Relaxed structures: Au3Nb on amorphous HfSiO4

The learned potential PET-MAD made the oxide and the electrode by melting and quenching. DFT then relaxed the atoms toward forces of 0.1 eV/Å.

A periodic stack of oxide and electrode (Au53Hf19Nb17O76Si19), relaxed in r2SCAN:
184
Lattice="10.5 0 0 0 10.5 0 0 0 26.9084" pbc="T T T"
Si 3.547 3.839 0.136
O 7.157 4.966 0.121
Si 6.265 6.336 0.125
Si 6.719 3.401 0.156
O 3.241 8.037 0.205
O 3.067 5.405 0.294
Si 2.75 9.573 0.251
O 7.221 7.56 0.487
O 10.429 5.602 0.77
O 6.552 10.362 0.799
Si 10.213 9.762 0.885
O 3.803 0.015 1.042
Si 3.539 6.723 1.158
O 1.37 9.787 1.18
O 5.136 6.388 1.314
O 7.302 2.774 1.524
O 9.911 0.683 1.609
O 3.324 3.196 1.597
O 9.486 8.591 1.685
Si 5.233 0.03 1.796
Hf 7.542 8.673 2.048
O 0.186 2.895 2.163
O 2.824 7.046 2.549
Hf 8.782 2.112 2.625
Hf 0.115 4.832 2.561
O 5.417 9.126 2.64
O 5.233 1.258 2.808
Hf 1.144 0.906 2.897
O 8.011 10.43 3.119
Si 3.07 3.461 3.152
O 2.041 4.689 3.348
O 8.916 4.039 3.587
O 2.498 2.064 3.673
O 7.27 7.656 3.774
O 0.227 6.305 3.991
O 4.428 3.684 4.053
O 1.568 10.032 4.149
O 10.177 1.43 4.233
O 7.539 1.945 4.395
O 4.725 6.513 4.442
Hf 2.485 6.598 4.545
Si 7.64 0.296 4.634
Hf 5.21 8.454 4.576
Hf 5.207 1.83 4.722
O 6.138 10.399 5.047
O 3.364 8.482 5.236
Si 7.548 7.157 5.326
Hf 8.234 3.813 5.479
O 7.121 5.593 5.473
Si 10.31 6.494 5.581
O 3.786 0.921 5.697
Hf 4.998 4.965 5.714
O 9.047 7.509 5.734
Si 9.916 1.095 5.832
O 8.733 10.441 5.758
O 6.143 3.265 5.891
O 3.046 5.195 5.852
Hf 2.395 10.124 5.964
O 9.758 5.06 6.122
O 1.173 7.185 6.072
O 6.435 8.006 6.126
O 9.246 2.41 6.476
O 0.729 0.586 6.571
Au 2.236 4.66 8.123
Au 7.375 9.219 8.239
Au 3.508 7.282 8.404
Au 4.914 4.681 8.564
Au 10.052 4.646 8.671
Au 3.209 9.992 8.707
Au 0.727 1.852 8.819
Au 3.511 2.251 8.778
Au 6.796 6.507 8.839
Au 8.502 1.286 8.922
Au 5.701 0.769 9.414
Au 9.261 7.458 9.445
Au 7.574 4.083 9.858
Au 0.484 9.652 9.875
Nb 5.374 8.569 10.064
Au 1.423 6.825 10.179
Nb 1.856 3.992 10.705
Nb 8.019 9.754 10.817
Nb 9.796 2.639 11.006
Au 4.797 3.487 11.194
Au 4.12 6.256 11.154
Au 1.925 1.221 11.297
Nb 9.864 5.294 11.354
Au 2.919 9.013 11.409
Au 7.13 1.952 11.611
Nb 6.991 7.33 11.757
Au 9.889 8.044 12.173
Nb 5.52 10.18 12.213
Au 9.973 0.345 12.578
Nb 1.721 5.565 12.815
Au 7.735 4.457 12.921
Au 2.835 3.097 13.27
Nb 4.783 7.906 13.44
Nb 5.075 5.278 13.491
Au 10.331 3.358 13.578
Au 3.032 0.294 13.663
Au 1.658 8.261 13.732
Au 7.613 9.381 13.737
Au 5.415 2.119 13.902
Nb 8.133 1.664 14.201
Nb 9.969 6.095 14.174
Au 7.271 6.687 14.591
Au 0.427 0.951 15.133
Au 3.129 6.375 15.235
Au 9.901 8.798 15.19
Nb 5.298 10.161 15.262
Au 6.905 4.024 15.595
Au 1.338 4.275 15.642
Au 4.163 3.883 15.89
Au 3.026 8.962 16.142
Au 3.091 1.375 16.257
Nb 9.416 3.025 16.42
Nb 5.472 7.534 16.442
Nb 7.531 9.171 16.484
Au 7.059 1.318 16.626
Au 0.594 6.753 16.662
Au 8.532 5.786 17.149
Au 1.226 10.377 17.689
Au 1.194 2.727 18.061
Au 2.485 5.228 18.137
Au 5.212 10.158 18.075
Au 9.268 0.986 18.235
Au 5.322 5.18 18.164
Au 5.083 2.455 18.272
Nb 7.798 3.45 18.312
Au 9.568 8.645 18.266
Au 7.074 7.599 18.75
Au 1.69 7.84 18.858
Au 4.359 7.646 19.029
Au 3.088 10.037 19.786
O 8.988 3.768 20.051
O 9.167 6.478 20.509
O 2.059 1.748 20.662
Hf 0.116 2.441 20.702
O 10.068 0.582 20.777
Si 8.439 5.048 20.908
O 6.843 5.083 20.93
O 7.546 0.166 21.518
O 3.723 3.633 21.646
O 6.065 2.381 21.761
Si 9.035 0.548 22.025
Si 2.646 2.52 21.958
Si 9.792 6.634 22.032
Hf 5.526 4.27 22.199
O 0.869 6.812 22.169
Si 6.354 0.922 22.339
O 9.133 2.193 22.39
O 1.188 3.277 22.379
O 9.2 5.07 22.4
O 5.064 10.484 22.504
O 8.966 7.734 22.855
O 9.586 10.188 23.231
O 2.909 1.661 23.336
O 4.36 5.676 23.294
O 1.907 9.284 23.311
O 6.509 7.187 23.387
O 6.78 4.152 23.746
Hf 2.033 7.178 23.734
O 7.122 1.21 23.812
Hf 3.658 10.233 23.879
Hf 8.273 3.051 24.107
Si 5.109 6.846 24.113
Si 7.903 7.664 24.089
O 3.983 8.047 24.07
Hf 1.266 3.188 24.497
O 1.463 5.383 24.595
Hf 0.442 9.997 24.617
O 0.386 1.487 24.783
O 7.54 9.055 24.825
O 9.869 3.985 25.024
O 8.555 6.595 25.114
O 0.678 7.75 25.079
O 5.027 0.053 25.311
Hf 6.869 0.203 25.611
Hf 10.305 5.93 25.735
O 5.448 6.492 25.652
O 2.377 10.125 25.699
O 7.434 2.406 25.948
O 2.625 3.162 25.931
O 9.783 9.846 26.273
O 5.12 3.47 26.767

A periodic stack of oxide and electrode (Au53Hf19Nb17O76Si19), relaxed in r2SCAN:
184
Lattice="10.5 0 0 0 10.5 0 0 0 26.9805" pbc="T T T"
Si 4.037 5.453 0.105
O 6.094 8.901 0.222
O 5.355 6.332 0.432
O 1.837 8.465 0.556
Si 5.403 10.337 0.571
O 4.068 3.925 0.861
Hf 2.198 0.112 0.972
O 9.203 5.973 1.101
Si 5.74 7.648 1.248
O 2.819 5.903 1.276
O 0.629 3.809 1.434
Si 9.318 0.638 1.544
O 6.555 3.778 1.838
O 8.896 2.123 1.967
Hf 9.338 4.064 2.019
O 8.384 9.922 2.031
O 0.332 0.225 2.07
O 5.393 0.279 2.094
O 2.478 1.686 2.089
O 7.042 7.362 2.111
O 4.459 8.146 2.076
Hf 2.48 3.687 2.168
Hf 8.824 8.03 2.22
Hf 2.526 7.511 2.54
O 2.65 9.609 2.774
O 0.485 7.657 2.958
Si 5.705 4.117 3.219
O 5.325 5.699 3.334
O 4.343 3.203 3.383
O 9.503 4.835 3.771
Hf 4.771 9.929 3.812
O 1.903 4.422 3.87
Hf 1.451 0.378 3.99
O 8.856 8.152 4.164
O 3.236 6.966 4.263
O 0.8 2.12 4.532
Si 4.838 6.742 4.548
Si 10.422 8.008 4.519
O 6.402 3.66 4.631
O 5.457 8.231 4.574
O 3.288 0.582 4.772
O 5.805 0.718 4.798
O 0.638 9.372 4.981
Si 1.51 3.466 5.132
Hf 4.635 2.236 5.27
Si 9.831 5.276 5.322
O 0.114 6.706 5.439
O 2.857 3.087 5.907
O 5.256 5.962 5.902
O 0.356 4.215 5.997
O 8.404 5.322 6.05
Hf 6.597 4.666 6.445
O 5.517 2.987 6.942
Au 3.826 0.462 7.734
Au 7.063 0.379 8.493
Au 2.588 2.827 8.528
Au 3.987 8.369 8.586
Au 8.159 2.985 8.685
Au 1.271 5.302 8.68
Au 3.903 5.372 8.691
Au 9.158 5.593 8.711
Au 6.773 8.217 8.814
Nb 5.388 2.719 8.953
Au 9.562 8.309 8.986
Au 9.807 0.572 9.062
Au 6.534 5.312 9.136
Au 1.632 7.752 9.847
Au 1.95 0.342 9.91
Au 0.107 3.119 9.937
Nb 4.797 0.152 10.203
Au 4.927 6.962 10.795
Nb 8.103 9.729 10.925
Au 7.005 1.828 11.097
Au 3.461 2.604 11.126
Nb 10.426 5.906 11.193
Au 7.765 6.809 11.162
Au 2.781 5.337 11.396
Au 5.68 4.333 11.681
Nb 3.252 9.065 11.771
Au 0.386 9.419 11.802
Au 9.761 1.361 12.05
Au 8.598 4.002 12.193
Au 5.95 8.922 12.416
Nb 0.939 3.58 12.59
Nb 4.823 0.912 12.838
Nb 1.992 0.985 12.844
Nb 1.476 7.103 12.938
Au 9.219 7.839 13.241
Au 7.579 0.411 13.49
Au 4.593 6.55 13.583
Nb 3.677 3.727 13.747
Nb 7.35 5.891 13.82
Au 6.593 3.125 14.011
Nb 10.232 5.136 14.445
Au 3.368 9.056 14.486
Nb 9.422 2.493 14.629
Au 6.843 8.536 14.952
Nb 3.992 1.2 15.199
Au 1.227 0.514 15.34
Au 2.454 5.957 15.291
Au 0.725 8.185 15.344
Nb 1.772 3.228 15.392
Au 9.142 10.076 15.552
Nb 5.894 6.129 15.984
Au 6.946 1.375 16.109
Au 8.76 6.885 16.09
Nb 7.879 4.215 16.267
Au 4.949 3.508 16.371
Au 5.391 9.782 16.994
Au 0.143 4.979 17.261
Au 10.421 2.255 17.406
Au 2.775 9.877 17.566
Au 2.817 2.094 17.734
Au 2.897 4.861 17.891
Au 4.119 7.409 17.932
Au 1.426 7.386 17.974
Au 0.113 10.09 17.962
Au 7.845 10.226 18.237
Au 6.739 7.64 18.439
Au 7.881 2.554 18.519
Au 5.716 4.994 18.515
Au 9.384 7.772 18.725
Au 8.395 5.217 18.92
O 2.649 2.298 20.29
O 3.376 8.479 20.374
O 5.164 3.401 20.72
O 4.696 0.812 21.01
O 7.823 2.425 20.963
Si 4.066 2.298 21.07
O 1.902 6.121 21.069
Si 3.155 7.125 21.18
O 10.216 1.214 21.393
O 4.526 6.282 21.385
Hf 1.392 2.013 21.821
Hf 3.973 9.721 21.83
Hf 6.666 3.574 21.985
O 8.022 9.782 21.965
Hf 8.512 1.123 22.226
O 2.064 0.016 22.276
O 0.961 3.913 22.254
O 6.954 5.766 22.312
O 5.688 8.738 22.349
Si 1.273 5.451 22.413
O 3.476 2.536 22.642
Si 5.379 6.025 22.727
O 2.947 7.867 22.691
O 10.478 6.254 22.91
Si 7.126 8.953 23
O 6.369 1.894 23.14
O 5.13 4.485 23.189
O 8.418 3.798 23.52
Hf 8.67 5.93 23.517
O 2.477 5.605 23.623
O 8.022 7.782 23.64
O 1.15 1.749 23.928
O 3.956 10.268 23.944
O 4.831 6.871 24.017
Si 3.204 7.053 24.145
Hf 1.796 10.285 24.223
O 8.7 1.324 24.316
Hf 3.643 3.705 24.355
O 6.978 9.83 24.437
O 10.454 9.606 24.485
Hf 5.514 0.789 24.562
Si 8.629 2.864 24.883
O 2.233 8.231 24.93
O 4.512 2.258 25.4
Si 1.013 2.401 25.441
O 8.688 5.812 25.452
Hf 8.835 9.793 25.496
O 10.051 3.067 25.644
O 2.075 3.576 25.589
O 4.818 4.64 25.784
O 7.45 3.232 25.91
O 3.15 6.441 25.928
O 1.478 0.98 26.171
O 0.548 6.529 26.208
Si 1.859 7.413 26.351
O 6.208 0.971 26.645
Si 9.471 6.584 26.609
O 9.065 8.166 26.771
O 9.308 0.518 26.889
O 3.901 10.363 26.927
Hf 5.801 3.095 26.968

A periodic stack of oxide and electrode (Au53Hf19Nb17O76Si19), relaxed in r2SCAN:
184
Lattice="10.5 0 0 0 10.5 0 0 0 27.6482" pbc="T T T"
O 8.952 3.246 0.016
O 3.514 9.71 -0.001
Si 8.583 8.58 0.267
O 1.623 2.867 0.479
O 5.179 7.383 0.509
O 8.293 10.179 0.546
Hf 7.201 3.897 0.623
O 0.935 0.083 0.872
O 3.989 1.504 1.098
Hf 10.318 4.074 1.105
O 2.282 7.615 1.137
O 6.808 1.882 1.539
Si 7.29 0.301 1.64
O 8.418 7.679 1.592
Hf 4.414 8.696 1.735
O 5.939 9.941 1.798
Hf 1.874 1.415 1.903
O 5.466 4.214 1.949
O 8.482 4.772 1.946
O 0.337 5.915 2.322
O 0.099 2.488 2.458
Si 1.669 6.878 2.476
Hf 5.02 2.338 2.726
O 2.971 9.95 2.682
O 8.212 0.221 3.043
O 2.937 6.052 3.085
Hf 8.776 6.445 3.076
O 3.034 2.599 3.32
O 1.063 8.211 3.307
O 5.061 7.747 3.363
Hf 4.913 5.584 3.487
O 6.889 6.097 3.8
Si 1.891 9.54 3.837
O 1.192 0.577 3.911
O 5.133 0.925 4.072
Hf 9.671 1.782 4.129
O 8.417 8.198 4.192
O 7.959 2.705 4.393
O 5.456 3.654 4.449
Si 8.304 9.783 4.423
O 9.416 5.501 4.937
Hf 6.338 7.742 5.105
O 9.431 0.098 5.199
Hf 2.342 2.25 5.189
O 2.533 9.113 5.229
O 6.895 9.77 5.212
O 0.347 2.889 5.294
Si 6.739 3.157 5.362
O 4.693 6.307 5.435
O 1.588 6.502 5.793
Hf 5.165 0.319 5.906
Hf 0.689 4.861 6.145
O 2.492 3.892 6.206
Hf 3.252 7.513 6.175
O 3.372 1.077 6.312
O 6.319 1.935 6.347
O 7.285 4.367 6.295
Si 8.425 5.536 6.277
O 4.937 8.771 6.268
O 7.601 6.909 6.46
O 9.588 5.189 7.367
Au 5.832 4.631 8.482
Au 2.631 4.071 8.622
Au 6.039 1.693 8.689
Au 6.711 7.243 8.753
Au 2.186 9.19 8.777
Au 3.503 6.739 8.854
Au 9.946 8.928 8.916
Au 3.261 1.324 9.08
Au 0.366 6.297 9.229
Au 0.433 0.945 9.582
Au 7.39 9.807 9.555
Au 10.382 3.582 9.725
Au 4.725 8.985 9.895
Au 7.879 4.6 10.589
Au 8.118 1.741 10.667
Nb 4.868 3.358 10.688
Nb 5.439 6.007 10.895
Nb 8.527 7.496 10.947
Nb 2.478 5.417 11.083
Nb 5.467 0.826 11.233
Nb 2.057 2.844 11.203
Nb 0.858 8.111 11.247
Au 2.621 0.016 11.503
Au 9.617 10.123 11.866
Nb 10.12 5.657 11.952
Au 3.568 7.742 12.19
Au 6.389 8.587 12.297
Au 9.349 3.097 12.773
Nb 6.546 3.322 12.774
Au 7.031 6.014 13.087
Au 3.845 2.21 13.211
Au 7.273 0.58 13.256
Au 0.853 1.318 13.303
Nb 4.129 4.958 13.322
Nb 9.183 7.869 13.524
Nb 1.496 4.049 13.579
Au 4.421 9.967 13.686
Nb 1.653 9.281 13.84
Nb 1.526 6.77 13.855
Au 9.628 5.292 14.728
Au 8.262 2.273 15.347
Au 5.601 1.49 15.398
Au 6.125 4.325 15.382
Au 8.075 9.672 15.521
Au 4.18 6.362 15.666
Au 7.468 6.907 15.668
Au 0.148 0.02 15.781
Au 2.87 0.67 15.832
Au 0.476 2.792 15.8
Au 3.39 3.424 15.779
Au 5.362 8.896 15.957
Nb 10.353 7.735 16.099
Nb 1.591 5.461 16.257
Nb 2.477 8.412 16.397
Au 9.491 4.537 17.427
Au 6.677 0.596 18.037
Au 6.907 3.259 17.989
Au 6.291 5.832 18.017
Au 9.323 1.861 18.062
Au 4.376 2.203 18.204
Au 1.656 1.995 18.33
Au 9.116 9.638 18.301
Au 8.887 6.957 18.392
Au 4.064 9.918 18.423
Au 2.85 4.533 18.486
Au 6.489 8.465 18.483
Au 1.337 9.711 18.534
Au 1.163 6.901 18.58
Au 3.9 7.134 18.57
Au 0.021 0.827 20.298
O 0.146 4.506 20.636
O 8.465 6.416 20.991
O 7.213 9.267 21.032
O 2.678 3.188 21.111
O 8.158 3.777 21.05
Si 9.207 4.984 21.281
O 5.062 0.431 21.64
Si 1.417 4.097 21.606
O 7.531 1.353 21.804
O 5.672 3.27 21.756
Si 6.621 0.008 21.886
Hf 4.143 2.168 22.134
Si 7.232 2.929 22.057
O 1.964 5.522 22.161
Hf 7.553 7.71 22.239
O 9.526 5.078 22.847
O 0.803 3.241 22.871
O 5.866 6.964 22.921
O 1.832 8.045 22.935
O 2.195 1.122 23.391
Si 1.966 6.514 23.427
O 6.884 9.811 23.395
O 7.583 3.295 23.609
O 8.867 7.458 23.697
O 3.298 3.321 23.796
Hf 2.28 9.67 23.932
O 5.232 1.688 23.997
Si 1.798 2.615 23.957
Si 9.562 6.048 24.117
O 3.454 6.336 24.125
Si 5.07 6.421 24.22
O 0.677 6.199 24.435
O 4.129 9.429 24.369
O 5.715 4.886 24.483
Hf 5.652 10.465 24.834
Si 7.251 4.228 24.885
O 8.488 5.259 25.129
Hf 4.579 3.153 25.409
O 1.283 2.871 25.456
O 5.498 7.215 25.55
O 1.489 9.445 25.606
O 3.698 1.497 26.148
O 6.607 3.284 26.091
O 3.322 4.204 26.491
O 5.771 0.297 26.811
Si 1.786 3.767 26.758
O 7.438 8.125 26.853
Si 6.234 7.043 27.005
O 0.749 4.925 27.172
O 6.796 5.567 27.291
Si 4.269 0.613 27.38
O 10.062 8.358 27.352
Hf 1.398 9.013 27.525
